Relaxed structures: amorphous SiO2/HfO2 with an oxide layer of 75% Li and 25% Ti

Each slab has the added oxide between SiO2 below and HfO2 above. Learned potentials melted, quenched and relaxed it. DFT then relaxed only its middle, for up to 12 steps.

A slab (Hf24Li6O103Si24Ti2), relaxed in r2SCAN:
159
Lattice="10.5 0 0 0 10.5 0 0 0 28" pbc="T T F"
O 5.676 0.878 5.236
O 5.989 3.707 5.368
O 4.788 8.552 5.452
O 7.83 5.786 5.643
O 5.156 6.067 5.998
Si 5.959 2.256 6.118
Si 6.423 5.077 6.144
O -0.001 6.681 6.091
O 2.629 6.923 6.13
Si 5.198 10.013 6.055
Si 4.192 7.309 6.358
O 2.158 2.069 6.512
O 1.403 4.589 6.507
Si 8.938 6.659 6.498
O 8.448 8.192 6.491
O 8.978 0.225 6.726
O 7.445 2.252 6.741
O 3.774 10.405 6.724
Si 1.363 6.176 6.83
O 10.113 2.678 7.034
O 6.44 9.789 7.076
O 4.737 2.256 7.218
Si 1.163 3.161 7.194
Si 3.377 1.341 7.308
Si 8.837 1.728 7.338
Si 8.029 9.513 7.284
O 6.666 4.734 7.738
O 8.926 6.031 8.009
O 4.245 7.67 7.955
O 1.363 6.406 8.458
O 6.693 7.176 8.579
O 1.645 3.34 8.749
Si 7.486 5.762 8.692
O 2.813 1.052 8.805
O 8.643 1.626 8.946
O 8.263 9.516 8.894
Si 5.213 7.354 9.196
Li 5.222 4.098 9.746
Si 2.287 2.245 9.783
Si 8.358 0.317 9.871
O 4.878 5.966 9.883
Si 1.315 7.041 9.959
O 0.012 8.01 10.008
O 7.848 5.37 10.184
O 5.085 8.666 10.182
O 2.633 7.865 10.379
O 3.541 2.923 10.584
O 6.445 3.121 10.674
O 7.002 0.504 10.778
O 1.191 1.779 10.883
O 9.423 10.228 10.957
Li 6.618 9.107 11.146
O 1.102 5.976 11.187
Si 9.62 8.624 11.195
Si 3.744 8.732 11.194
O 8.144 7.828 11.276
Si 6.663 1.929 11.634
Li 4.805 5.946 11.646
Si 7.901 6.18 11.569
O 3.325 10.116 11.746
Si 4.044 2.874 12.163
Si 1.142 2.296 12.428
O 0.645 3.818 12.434
Si 0.287 5.367 12.44
O 9.206 5.651 12.353
O 6.592 5.965 12.414
O 4.438 7.813 12.423
O 5.211 1.729 12.477
O 4.529 4.343 12.55
O 10.274 8.381 12.643
O 7.912 1.992 12.708
O 2.707 2.261 12.976
Li 3.869 0.4 13.248
O 0.058 1.516 13.338
Si 8.964 1.5 13.845
Ti 5.849 4.97 13.957
O 0.517 5.837 14.011
Si 4.38 7.684 14.042
O 8.738 10.426 14.156
O 2.991 6.897 14.284
Hf 9.862 8.881 14.487
O 7.43 4.465 14.622
O 5.472 6.665 14.639
O 4.429 9.105 14.833
Li 8.86 5.781 14.944
O 4.765 3.841 14.979
O 8.777 2.267 15.244
Ti 1.641 6.429 15.303
O 1.145 8.449 15.278
O 8.476 7.817 15.375
Hf 7.807 3.546 16.453
O 2.609 5.19 16.546
O 9.307 4.79 16.719
O 6.326 10.321 16.705
Hf 4.475 4.065 16.848
O 0.539 6.725 16.827
Hf 4.451 9.287 16.842
O 6.309 5.083 16.87
O 9.752 9.744 16.889
O 2.614 10.3 16.863
Hf 7.772 8.83 17.001
O 5.91 2.614 17.263
Li 1.373 3.613 17.345
Hf 1.155 8.755 17.347
O 3.09 7.831 17.373
O 5.882 7.945 17.494
O 3.249 2.752 17.735
O 0.726 1.976 17.922
O 8.229 2.057 18.005
O 8.258 7.344 18.217
Hf 9.729 0.803 18.335
Hf 6.399 1.036 18.321
Hf 9.773 5.943 18.322
Hf 2.518 1.096 18.375
Hf 2.446 6.187 18.409
Hf 6.437 6.212 18.423
O 4.509 0.002 18.691
O 4.427 5.333 18.725
O 7.919 10.097 18.82
O 0.968 4.811 18.858
O 7.972 4.912 18.945
O 0.966 10.149 18.914
O 0.954 7.508 18.968
O 2.713 0.853 20.505
O 6.213 0.857 20.506
O 9.706 0.858 20.506
O 2.714 6.103 20.505
O 6.212 6.106 20.504
O 9.705 6.107 20.505
O 2.718 3.578 20.697
O 6.218 3.58 20.702
O 9.717 3.582 20.702
O 2.719 8.828 20.698
O 6.219 8.831 20.703
O 9.716 8.832 20.702
Hf 0.968 4.694 20.989
Hf 4.467 4.695 20.989
Hf 7.966 4.697 20.992
Hf 0.968 9.944 20.989
Hf 4.469 9.945 20.99
Hf 7.966 9.948 20.993
Hf 2.718 2.108 22.089
Hf 6.217 2.11 22.092
Hf 9.716 2.111 22.091
Hf 2.718 7.357 22.087
Hf 6.218 7.358 22.091
Hf 9.716 7.361 22.09
O 0.964 0.815 22.459
O 4.468 0.815 22.462
O 7.963 0.818 22.466
O 0.97 3.256 22.515
O 4.465 3.257 22.516
O 7.969 3.26 22.517
O 0.964 6.065 22.457
O 4.467 6.064 22.46
O 7.962 6.067 22.464
O 0.97 8.506 22.515
O 4.467 8.506 22.516
O 7.969 8.509 22.518

A slab (Hf24Li6O103Si24Ti2), relaxed in r2SCAN:
159
Lattice="10.5 0 0 0 10.5 0 0 0 28" pbc="T T F"
O 8.543 4.627 5.435
O 1.223 1.496 5.466
O 0.797 4.043 5.459
O 10.306 6.548 5.457
O 5.775 4.204 5.696
O 3.434 2.932 5.751
O 0.224 9.252 5.795
Si 10.056 5 5.94
Si 1.808 2.898 6.075
Si 1.114 0.074 6.248
Si 7.151 4.893 6.259
O 6.842 6.506 6.291
O 2.092 7.518 6.287
Si 0.482 7.724 6.339
O 2.669 10.062 6.301
O 4.549 8.046 6.597
Si 4.738 3.371 6.653
Si 3.081 8.616 6.935
Si 5.918 7.465 7.228
O 5.706 2.26 7.424
O 0.391 0.531 7.616
O 10.038 4.964 7.571
O 1.788 3.089 7.713
O 7.397 4.171 7.706
O 6.677 8.809 7.71
O 8.363 1.619 7.801
O 4.088 4.281 7.85
O 0.072 7.45 7.915
Si 7.131 2.637 8.19
Si 9.507 0.617 8.423
O 5.611 6.534 8.521
O 2.691 8.867 8.5
O 8.942 9.605 8.528
Si 2.647 4.184 8.585
O 1.87 5.605 8.575
Si 0.286 5.98 8.595
Si 7.537 9.067 9.056
O 6.759 2.421 9.732
O 10.01 1.173 9.823
O 7.596 7.682 9.881
Li 3.905 8.779 9.859
Li 1.544 8.994 9.94
O 6.808 10.225 9.945
Si 6.236 6.804 10.006
O 10.104 5.792 10.066
O 2.836 3.858 10.175
O 4.561 0.985 10.431
Si 6.187 1.126 10.532
O 5.037 7.627 10.815
Si 0.244 0.697 11.178
O 1.813 1.198 11.204
O 6.403 5.783 11.276
O 2.97 9.43 11.295
Si 3.309 0.483 11.408
O 0.114 9.62 11.495
Si 2.704 4.543 11.641
Si 10.364 5.678 11.688
O 1.483 5.587 11.766
O 6.852 1.415 11.982
O 3.967 5.436 12.063
Si 5.122 6.53 12.079
O 9.771 1.526 12.182
O 9.867 7.006 12.44
O 9.823 4.341 12.483
O 4.001 0.864 12.82
Si 8.265 1.243 12.763
O 2.582 3.4 12.763
Li 1.979 8.977 12.872
O 8.264 10.187 13.142
Ti 9.59 8.716 13.17
O 5.131 7.298 13.487
O 8.372 2.424 13.895
Si 9.663 3.441 13.852
Li 6.764 9.288 14.001
O 0.562 2.542 14.214
O 0.436 9.153 14.194
Si 2.14 3.07 14.269
Si 3.849 0.546 14.391
O 2.654 9.964 14.509
O 8.508 8.29 14.615
Li 0.688 0.553 14.715
O 2.341 7.103 14.822
O 3.117 1.946 14.935
O 5.276 0.01 14.967
Ti 4.118 6.674 15.038
O 9.438 4.436 15.101
O 5.105 5.098 15.054
O 2.102 4.348 15.236
Li 0.586 5.958 15.208
Hf 1.907 8.766 15.985
O 4.236 8.089 16.265
O 0.126 7.681 16.359
Hf 8.957 9.003 16.41
O 0.231 10.366 16.58
O 7.505 0.194 16.703
O 7.019 8.271 16.684
O 7.31 5.676 16.83
Hf 5.543 4.559 16.901
O 3.707 5.767 16.906
Hf 5.554 9.706 16.894
Hf 8.862 4.358 17.045
O 3.573 10.438 16.973
O 0.341 5.155 17.114
O 7.005 3.167 17.218
Hf 2.247 4.315 17.246
O 4.108 3.227 17.543
O 1.714 2.469 17.773
O 9.356 2.557 17.83
O 2.033 8.033 17.981
Hf 0.26 1.083 18.22
Hf 7.516 1.473 18.202
Hf 3.528 1.39 18.266
Hf 0.263 6.835 18.263
Hf 7.198 7.058 18.321
O 9.033 8.028 18.258
Hf 3.809 7.14 18.389
O 5.566 0.649 18.549
O 5.436 8.313 18.605
O 5.513 5.655 18.735
O 8.975 5.533 18.794
O 1.959 0.245 18.921
O 9.021 0.235 18.863
O 2.087 5.595 18.865
O 0.252 1.512 20.449
O 3.758 1.508 20.444
O 7.263 1.508 20.444
O 3.767 6.763 20.449
O 0.261 6.764 20.458
O 7.262 6.761 20.453
O 0.259 4.238 20.647
O 3.762 4.235 20.634
O 7.261 4.234 20.643
O 0.257 9.483 20.65
O 3.758 9.483 20.643
O 7.261 9.48 20.645
Hf 2.008 0.1 20.932
Hf 5.51 0.097 20.926
Hf 9.008 0.1 20.933
Hf 2.012 5.354 20.933
Hf 5.512 5.352 20.931
Hf 9.009 5.353 20.939
Hf 0.258 2.765 22.033
Hf 3.76 2.765 22.025
Hf 7.258 2.761 22.03
Hf 0.259 8.016 22.043
Hf 3.76 8.014 22.036
Hf 7.259 8.013 22.039
O 2.007 1.473 22.4
O 5.51 1.469 22.395
O 9.005 1.47 22.406
O 2.018 6.722 22.408
O 5.511 6.719 22.409
O 9.008 6.721 22.415
O 2.013 3.913 22.455
O 5.507 3.911 22.456
O 9.007 3.912 22.463
O 2.009 9.165 22.463
O 5.509 9.163 22.459
O 9.007 9.164 22.467

A slab (Hf24Li6O103Si24Ti2), relaxed in r2SCAN:
159
Lattice="10.5 0 0 0 10.5 0 0 0 28" pbc="T T F"
O 5.078 5.465 5.436
O 4.267 8.167 5.383
O 4.216 2.88 5.511
O 3.462 0.288 5.626
O 9.48 2.924 5.823
O 1.594 2.156 5.905
O 6.843 3.628 5.875
O 1.657 8.867 6.022
Si 5.261 3.991 6.136
Si 5.203 6.975 6.062
Si 3.259 9.254 6.133
Si 3.172 1.799 6.182
O 6.788 7.422 6.164
O 10.28 0.239 6.258
O 8.656 5.58 6.345
Si 8.335 3.964 6.45
O 9.494 8.159 6.394
Si 0.085 1.847 6.454
Si 0.212 9.227 6.745
Si 8.275 7.118 6.826
O 4.516 6.729 7.502
O 4.916 3.97 7.748
O 3.715 9.208 7.704
O 3.427 1.845 7.793
O 8.313 3.641 8.03
O 0.013 2.103 8.056
O 8.092 7.309 8.446
O 0.502 9.185 8.364
Si 3.869 7.798 8.501
Si 4.4 2.756 8.722
Si 9.313 2.744 8.924
O 2.362 7.375 8.929
O 5.733 1.923 9.117
Si 0.919 7.957 9.461
O 8.326 1.606 9.576
O 10.251 6.822 9.61
O 4.777 8.402 9.803
Si 8.599 6.93 9.946
O 10.134 3.641 10.007
Si 6.832 1.714 10.221
O 3.879 3.146 10.152
O 1.724 2.006 10.436
O 7.79 5.528 10.389
O 3.537 0.029 10.742
O 6.331 0.194 10.739
O 5.071 5.272 10.738
Si 4.951 9.691 10.82
Si 0.946 3.365 10.912
O 2.046 4.601 10.881
O 1.238 8.425 10.992
Si 3.687 4.435 11.07
O 8.354 8.04 11.052
O 6.798 3.074 11.196
Li 8.435 9.923 11.217
Si 6.63 4.802 11.295
Si 2.441 0.974 11.48
O 8.945 1.07 12.139
O 1.085 0.384 12.19
O 5.142 9.153 12.346
O 0.374 2.954 12.4
Si 1.18 7.973 12.567
Si 10.367 1.405 12.736
O 3.275 1.686 12.685
O 3.883 4.23 12.665
O 6.695 5.153 12.839
Li 7.652 2.141 12.926
O 1.503 6.438 12.868
Li 8.496 7.641 12.89
O 10.226 8.522 13.212
Li 4.984 5.713 13.471
O 2.104 8.899 13.59
O 6.484 0.632 13.72
Si 3.527 2.949 13.655
Si 5.749 9.666 13.751
O 6.975 8.615 14.13
O 10.434 0.976 14.32
Ti 0.634 9.72 14.345
O 4.875 2.724 14.501
O 2.258 3.474 14.46
Li 7.415 4.756 14.523
Hf 1.955 5.449 14.605
O 3.793 6.228 14.843
O 7.708 2.818 14.969
O 4.708 9.734 14.953
O 8.076 6.479 15.084
Ti 6.248 1.745 15.187
O 0.188 5.902 15.357
Si 7.219 7.751 15.482
O 0.157 9.17 15.972
O 5.879 7.547 16.366
O 2.561 0.735 16.617
O 7.803 0.961 16.719
O 5.267 1.301 16.729
O 2.438 5.106 16.67
O 8.144 8.414 16.7
Hf 8.879 2.813 16.843
O 7.865 4.6 16.842
Hf 9.377 6.034 16.788
Hf 4.054 9.968 16.822
O 5.134 4.567 16.889
Hf 4.142 6.277 16.854
O 3.059 8.175 16.898
O 10.334 1.439 17.332
Li 4.19 2.95 17.344
Hf 9.373 10.094 17.27
O 10.292 4.201 17.42
O 0.342 6.693 18.076
O 5.571 9.739 18.229
Hf 1.597 1.042 18.292
Hf 1.489 4.793 18.335
Hf 6.532 1.132 18.414
Hf 6.478 4.617 18.367
Hf 6.758 8.019 18.389
Hf 1.679 8.161 18.376
O 5.489 6.462 18.603
O 0.369 9.752 18.551
O 8.091 2.736 18.696
O 2.405 2.922 18.666
O 8.109 6.443 18.719
O 5.55 2.838 18.786
O 2.817 6.387 18.844
O 2.91 9.949 18.831
O 8.088 9.879 18.858
O 1.679 1.137 20.47
O 6.929 1.134 20.471
O 1.679 4.635 20.472
O 6.927 4.637 20.472
O 1.679 8.136 20.469
O 6.93 8.132 20.469
O 4.207 1.137 20.671
O 9.459 1.133 20.67
O 4.207 4.639 20.67
O 9.457 4.631 20.671
O 4.208 8.137 20.668
O 9.458 8.134 20.668
Hf 3.097 2.887 20.955
Hf 8.346 2.882 20.956
Hf 3.096 6.388 20.955
Hf 8.347 6.383 20.955
Hf 3.097 9.886 20.955
Hf 8.348 9.885 20.955
Hf 0.435 1.132 22.058
Hf 5.682 1.135 22.057
Hf 0.433 4.631 22.058
Hf 5.682 4.636 22.058
Hf 0.432 8.132 22.056
Hf 5.684 8.135 22.056
O 1.73 2.884 22.428
O 6.977 2.884 22.427
O 1.731 6.386 22.429
O 6.981 6.387 22.429
O 1.73 9.884 22.428
O 6.979 9.887 22.426
O 4.537 2.888 22.483
O 9.789 2.882 22.483
O 4.54 6.389 22.482
O 9.79 6.383 22.48
O 4.539 9.885 22.482
O 9.789 9.883 22.482

A slab (Hf24Li6O103Si24Ti2), relaxed in r2SCAN:
159
Lattice="10.5 0 0 0 10.5 0 0 0 28" pbc="T T F"
O 6.141 0.869 5.325
O 4.824 8.987 5.446
O 5.346 5.989 5.503
O 8.602 1.873 5.612
O 6.362 3.542 5.551
O 3.577 0.885 5.945
Si 7.016 2.098 5.952
Si 4.957 0.007 6.053
O 0.947 1.643 6.086
O 10.083 3.88 6.074
O 9.335 6.486 6.136
Si 5.143 7.518 6.113
O 1.465 5.712 6.179
Si 9.977 2.309 6.42
Si 5.979 4.816 6.481
Si 10.425 5.354 6.631
O 6.708 7.78 6.593
O 1.809 9.721 6.737
Si 2.174 0.802 6.766
Si 7.979 6.825 7.011
O 3.753 7.246 6.976
O 7.331 5.355 7.2
Si 2.366 6.455 7.33
O 6.782 2.084 7.564
O 5.356 10.391 7.65
O 5.014 4.557 7.762
O 1.222 7.476 7.875
O 9.706 1.882 7.967
Si 1.21 9.049 8.085
O 10.347 5.186 8.246
O 8.545 7.534 8.331
Si 6.513 0.741 8.421
O 2.41 1.189 8.362
O 10.334 9.829 8.36
O 7.905 10.429 8.44
O 2.702 5.34 8.457
Si 9.359 0.531 8.801
Li 7.545 4.116 8.905
Si 4.13 4.897 9.078
O 2.134 9.347 9.389
Si 2.491 0.377 9.789
O 6.15 1.282 9.882
Si 10.11 4.976 9.866
O 4.713 6.12 9.949
O 7.275 6.142 9.933
Si 8.456 7.293 9.945
O 4.059 3.614 10.066
O 8.871 4.01 10.091
O 9.379 0.864 10.352
O 9.829 6.537 10.386
O 3.897 0.305 10.543
O 1.453 1.063 10.805
O 0.817 4.401 10.847
Si 6.017 6.044 10.915
O 8.009 8.453 10.94
Si 5.278 0.82 11.175
Si 10.495 0.992 11.507
O 6.126 4.471 11.459
Si 4.696 3.657 11.573
Li 8.182 4.223 11.825
O 6.064 10.232 12.024
O 4.993 2.159 12.075
O 6.024 7.086 12.082
O 10.208 2.351 12.311
Si 0.256 3.891 12.334
O 10.399 10.191 12.428
O 3.848 4.57 12.576
Ti 6.892 8.685 12.57
O 9.66 4.904 12.863
Li 0.189 6.591 13.002
O 1.518 3.745 13.394
O 8.447 8.812 13.65
Si 2.669 4.886 13.688
O 2.035 6.345 13.651
Si 9.941 9.487 13.816
O 0.423 8.212 14.092
O 5.842 8.458 14.11
Li 5.224 4.312 14.87
O 10.049 0.047 14.999
O 2.994 9.505 14.97
O 3.355 4.411 15.074
Ti 2.067 8.006 15.055
Li 1.362 2.647 15.22
O 6.256 6.109 15.266
Si 5.325 7.461 15.271
Li 8.137 7.629 15.324
O 3.735 7.061 15.493
O 5.581 3.471 16.496
O 5.608 8.42 16.6
O 1.48 1.184 16.699
O 1.249 3.88 16.713
O 1.377 6.466 16.704
O 1.319 9.02 16.676
O 8.392 9.05 16.723
O 4.946 0.718 16.84
O 8.556 3.867 16.814
O 8.584 6.399 16.812
Hf 3.053 5.195 16.939
Hf 3.064 10.381 16.91
O 8.348 1.047 16.966
Hf 10.088 10.36 17.013
Hf 6.809 5.039 17.121
Hf 10.164 5.048 17.272
Hf 6.744 10.239 17.264
O 4.912 5.832 17.438
Hf 5.057 2.462 18.175
O 3.296 3.609 18.205
O 3.326 8.869 18.224
Hf 1.48 2.483 18.332
Hf 8.453 2.51 18.378
Hf 4.971 7.577 18.418
Hf 1.43 7.774 18.358
Hf 8.469 7.762 18.367
O 10.185 8.927 18.557
O 3.129 1.119 18.731
O 10.268 1.142 18.716
O 6.735 3.649 18.691
O 10.218 3.67 18.73
O 6.661 1.119 18.806
O 3.012 6.418 18.806
O 6.853 6.387 18.788
O 10.258 6.39 18.816
O 6.708 8.927 18.755
O 1.46 2.281 20.478
O 4.953 2.284 20.476
O 8.461 2.281 20.475
O 1.459 7.53 20.473
O 4.954 7.533 20.473
O 8.461 7.531 20.47
O 1.464 5.003 20.669
O 4.961 5.007 20.668
O 8.463 5.005 20.663
O 1.463 10.254 20.668
O 4.962 10.258 20.667
O 8.463 10.256 20.669
Hf 3.211 0.875 20.96
Hf 6.713 0.873 20.959
Hf 10.214 0.872 20.96
Hf 3.212 6.124 20.959
Hf 6.714 6.123 20.954
Hf 10.214 6.122 20.956
Hf 1.463 3.537 22.062
Hf 4.962 3.54 22.059
Hf 8.464 3.539 22.055
Hf 1.462 8.786 22.058
Hf 4.961 8.789 22.057
Hf 8.463 8.785 22.056
O 3.211 2.248 22.432
O 6.711 2.248 22.427
O 10.213 2.245 22.431
O 3.209 7.497 22.428
O 6.712 7.497 22.422
O 10.211 7.494 22.425
O 3.215 4.69 22.489
O 6.715 4.689 22.483
O 10.211 4.688 22.485
O 3.213 9.939 22.487
O 6.712 9.937 22.486
O 10.213 9.935 22.487

A slab (Hf24Li6O103Si24Ti2), relaxed in r2SCAN:
159
Lattice="10.5 0 0 0 10.5 0 0 0 28" pbc="T T F"
O 1.266 4.502 5.32
O 0.423 7.21 5.428
O 9.204 5.132 5.497
O 2.024 1.841 5.645
O 6.231 4.824 5.684
O 1.295 9.807 5.713
O 7.524 7.031 5.753
O 6.347 9.361 5.834
Si 0.225 5.643 5.884
O 9.134 9.117 5.868
O 3.734 3.728 6.029
Si 2.143 3.384 6.149
Si 7.704 5.474 6.091
Si 0.193 8.676 6.153
O 3.873 10.435 6.237
Si 7.675 8.526 6.315
Si 2.305 0.413 6.379
Si 4.957 4.532 6.713
Si 5.14 9.681 6.91
O 4.251 5.845 7.351
O 0.579 5.734 7.478
O 7.866 5.01 7.64
O 4.654 8.32 7.649
O 1.551 3.405 7.69
O 0.396 8.59 7.745
O 5.615 3.677 7.93
O 7.579 8.41 7.94
O 2.048 0.667 7.962
O 5.914 10.472 8.111
O 7.849 2.363 8.379
Si 4.088 7.032 8.439
Si 7.139 3.821 8.459
Si 1.022 4.642 8.602
O 2.556 7.418 8.789
O 10.313 1.334 8.908
Si 7.001 9.549 8.935
Si 1.189 8.236 9.093
Si 1.21 0.658 9.292
Si 8.78 1.472 9.386
O 8.264 10.448 9.364
O 2.285 4.914 9.512
Li 3.132 3.347 9.648
O 10.237 4.586 9.601
O 4.998 6.642 9.687
O 1.209 9.649 9.914
O 7.155 4.351 10.003
O 2.111 1.576 10.246
O 0.378 7.244 10.165
O 6.197 9.354 10.379
Si 10.495 5.73 10.758
O 8.873 2.093 10.851
O 8.975 5.998 11.319
Si 4.894 6.625 11.304
Si 7.589 5.112 11.383
O 4.104 0.405 11.56
Si 2.877 1.514 11.679
O 3.209 3.128 11.714
O 4.419 8.13 11.734
Si 5.155 9.58 11.657
O 3.73 5.667 11.804
O 6.367 6.113 11.798
O 1.052 5.14 11.85
Li 10.037 8.504 12.071
Si 2.584 4.633 12.238
Si 8.451 2.404 12.375
O 7.942 3.95 12.472
O 1.752 1.151 12.764
O 7.239 1.448 12.781
O 5.866 9.678 13.107
O 9.092 9.888 13.115
O 9.802 2.257 13.316
O 0.197 7.929 13.743
O 2.547 4.497 13.818
Ti 7.482 10.319 13.811
Si 0.669 1.558 13.905
Li 5.622 1.95 14.007
O 5.277 3.762 14.218
Ti 9.885 9.026 14.707
O 0.417 0.249 14.836
O 7.155 5.664 14.935
O 7.875 8.551 14.944
O 1.28 2.526 15.05
O 4.025 1.681 15.066
Li 5.739 8.63 15.184
O 7.328 0.797 15.281
Si 6.308 4.34 15.282
Hf 3.223 3.516 15.376
Li 9.198 3.878 15.392
O 7.398 3.406 16.097
Hf 7.94 6.977 16.246
O 9.926 7.947 16.391
O 5.16 4.617 16.492
O 2.458 5.084 16.607
O 9.493 5.437 16.575
O 5.452 9.849 16.575
O 5.846 7.282 16.664
O 2.385 10.256 16.709
O 9.455 0.054 16.844
Hf 0.877 1.15 16.807
O 2.502 7.563 16.812
Hf 4.16 0.879 16.888
O 9.812 2.57 17.086
Hf 0.806 6.42 17.116
Hf 7.858 1.409 17.157
Hf 4.106 6.344 17.244
O 2.597 2.357 17.255
O 5.675 2.014 17.583
O 7.836 7.988 18.052
Hf 5.933 8.909 18.242
Hf 6.056 3.833 18.325
Hf 9.259 4.145 18.258
Hf 2.462 9.016 18.315
Hf 9.509 9.149 18.258
Li 2.431 3.932 18.453
O 7.558 5.261 18.567
O 4.21 7.83 18.637
O 0.668 7.885 18.56
O 0.734 0.044 18.686
O 7.803 2.755 18.699
O 0.567 5.125 18.671
O 7.589 10.447 18.654
O 4.316 5.053 18.766
O 4.121 10.386 18.765
O 2.421 4.027 20.384
O 5.924 4.018 20.387
O 9.421 4.022 20.384
O 2.416 9.273 20.383
O 5.922 9.269 20.389
O 9.412 9.272 20.387
O 2.421 1.297 20.585
O 5.921 1.294 20.592
O 9.419 1.297 20.587
O 2.419 6.549 20.569
O 5.918 6.543 20.577
O 9.416 6.546 20.573
Hf 0.668 0.183 20.873
Hf 4.169 0.183 20.879
Hf 7.67 0.18 20.88
Hf 0.667 5.432 20.861
Hf 4.167 5.43 20.867
Hf 7.668 5.427 20.867
Hf 2.421 2.768 21.969
Hf 5.923 2.765 21.974
Hf 9.423 2.768 21.971
Hf 2.417 8.013 21.963
Hf 5.919 8.01 21.967
Hf 9.417 8.011 21.966
O 0.67 4.057 22.335
O 4.168 4.056 22.339
O 7.673 4.055 22.342
O 0.664 9.302 22.338
O 4.164 9.301 22.341
O 7.667 9.299 22.347
O 0.672 1.617 22.4
O 4.17 1.617 22.406
O 7.672 1.615 22.408
O 0.669 6.861 22.389
O 4.165 6.861 22.393
O 7.668 6.859 22.394

A slab (Hf24Li6O103Si24Ti2), relaxed in r2SCAN:
159
Lattice="10.5 0 0 0 10.5 0 0 0 28" pbc="T T F"
O 4.432 2.27 5.254
O 1.666 3.479 5.371
O 6.175 0.134 5.54
O 9.395 3.806 5.598
O 7.003 2.709 5.672
O 8.606 9.774 5.923
Si 5.783 1.675 5.981
Si 3.135 2.977 5.987
O 7.207 5.324 6.214
O 6.801 7.912 6.196
O 0.163 8.031 6.246
Si 0.353 3.848 6.322
Si 7.929 3.869 6.325
Si 7.053 9.508 6.366
O 0.58 0.2 6.48
O 3.737 4.37 6.552
O 2.503 6.864 6.699
Si 10.016 9.482 6.663
O 0.433 5.36 6.939
O 2.725 1.775 6.993
Si 6.63 6.561 7.101
Si 0.928 6.899 7.152
Si 3.577 5.791 7.298
O 5.041 6.431 7.39
Si 1.262 1.297 7.482
O 0.365 2.667 7.469
O 5.627 1.62 7.616
O 8.175 3.65 7.911
O 6.676 9.743 7.939
O 9.646 9.429 8.231
O 7.392 6.573 8.546
Si 6.426 0.661 8.673
O 2.892 5.455 8.729
O 0.65 7.372 8.707
O 1.536 0.612 8.911
O 7.923 1.244 8.936
Si 7.967 2.825 9.258
Si 10.264 8.538 9.449
O 6.517 3.104 9.998
Si 7.446 7.319 9.979
O 3.438 9.475 9.969
O 5.656 0.273 10.051
O 8.918 8.001 10.211
O 6.09 8.223 10.168
Si 2.062 10.341 10.22
O 3.025 3.414 10.254
Si 3.235 5.042 10.255
O 9.135 2.946 10.352
O 0.801 9.306 10.473
Si 4.983 9.366 10.6
O 4.762 5.461 10.65
O 7.389 6.047 10.989
O 2.403 1.011 11.386
O 2.263 5.646 11.423
Si 3.102 2.513 11.595
Si 6.125 2.77 11.555
Si 6.002 5.611 11.725
O 4.675 2.122 11.81
Si 8.98 2.268 11.829
O 9.81 0.911 12.042
O 7.346 1.837 12.147
O 4.685 9.16 12.168
O 6.219 4.147 12.38
Li 9.55 5.329 12.699
O 2.613 3.492 12.821
O 9.308 3.488 12.791
O 5.795 6.681 12.853
Si 2.241 5.143 13.015
Li 3.731 0.072 13.091
Si 9.636 0.252 13.568
O 0.809 5.333 13.72
Hf 4.486 7.808 13.745
O 8.258 9.886 13.652
O 3.298 6.074 13.86
O 0.516 10.21 14.109
O 5.079 0.605 14.226
Hf 7.013 0.794 14.434
O 9.079 1.539 14.444
O 8.647 5.264 14.387
O 3.201 9.269 14.436
Ti 8.642 3.496 14.606
O 6.986 2.813 15.227
O 5.678 8.422 15.2
O 10.478 7.743 15.306
Hf 10.303 5.833 15.541
Hf 1.454 9.109 15.549
O 9.918 3.658 15.945
Li 3.204 6 16.025
Hf 4.512 10.213 16.017
O 6.596 0.379 16.3
O 2.562 7.69 16.462
O 2.564 0.028 16.663
O 5.109 6.22 16.848
O 8.558 6.375 16.826
O 4.479 1.806 16.854
Li 9.435 8.154 16.944
Hf 6.417 7.782 17.039
O 1.128 5.621 17.051
Hf 6.521 2.321 17.241
O 8.571 1.746 17.261
O 1.623 2.421 17.376
Ti 10.22 2.644 17.51
O 0.484 9.13 17.517
O 5.146 9.109 17.637
Si 3.224 2.356 17.78
O 7.998 8.97 17.754
O 6.74 4.101 18.145
O 3.685 3.838 18.169
Hf 1.643 7.325 18.194
Hf 1.634 10.481 18.546
Hf 8.365 0.178 18.584
O 9.867 3.91 18.648
Hf 4.972 5.315 18.57
Hf 8.534 5.512 18.588
Li 1.43 4.555 18.872
O 10.265 1.04 18.956
O 6.737 1.249 19.005
O 6.701 6.621 18.99
O 2.662 8.947 19.013
O 3.155 1.356 19.065
O 3.233 6.375 19.064
O 10.158 6.698 19.083
Li 4.482 9.268 19.341
O 1.432 0.048 20.718
O 8.439 0.047 20.719
O 4.933 0.051 20.718
O 1.431 5.297 20.72
O 4.93 5.3 20.718
O 8.439 5.299 20.719
O 1.431 2.576 20.915
O 4.928 2.579 20.912
O 8.429 2.576 20.916
O 1.428 7.825 20.918
O 4.928 7.827 20.915
O 8.425 7.825 20.917
Hf 3.179 1.464 21.202
Hf 6.678 1.466 21.203
Hf 10.18 1.462 21.202
Hf 3.177 6.715 21.204
Hf 6.676 6.714 21.205
Hf 10.177 6.713 21.205
Hf 1.431 4.049 22.304
Hf 4.928 4.05 22.302
Hf 8.432 4.049 22.303
Hf 1.429 9.3 22.304
Hf 4.928 9.3 22.303
Hf 8.429 9.299 22.304
O 3.178 0.095 22.675
O 6.68 0.094 22.673
O 10.181 0.093 22.677
O 3.181 2.903 22.728
O 6.677 2.904 22.728
O 10.18 2.903 22.726
O 3.179 5.345 22.677
O 6.68 5.343 22.674
O 10.181 5.344 22.679
O 3.179 8.155 22.729
O 6.674 8.153 22.731
O 10.176 8.153 22.729
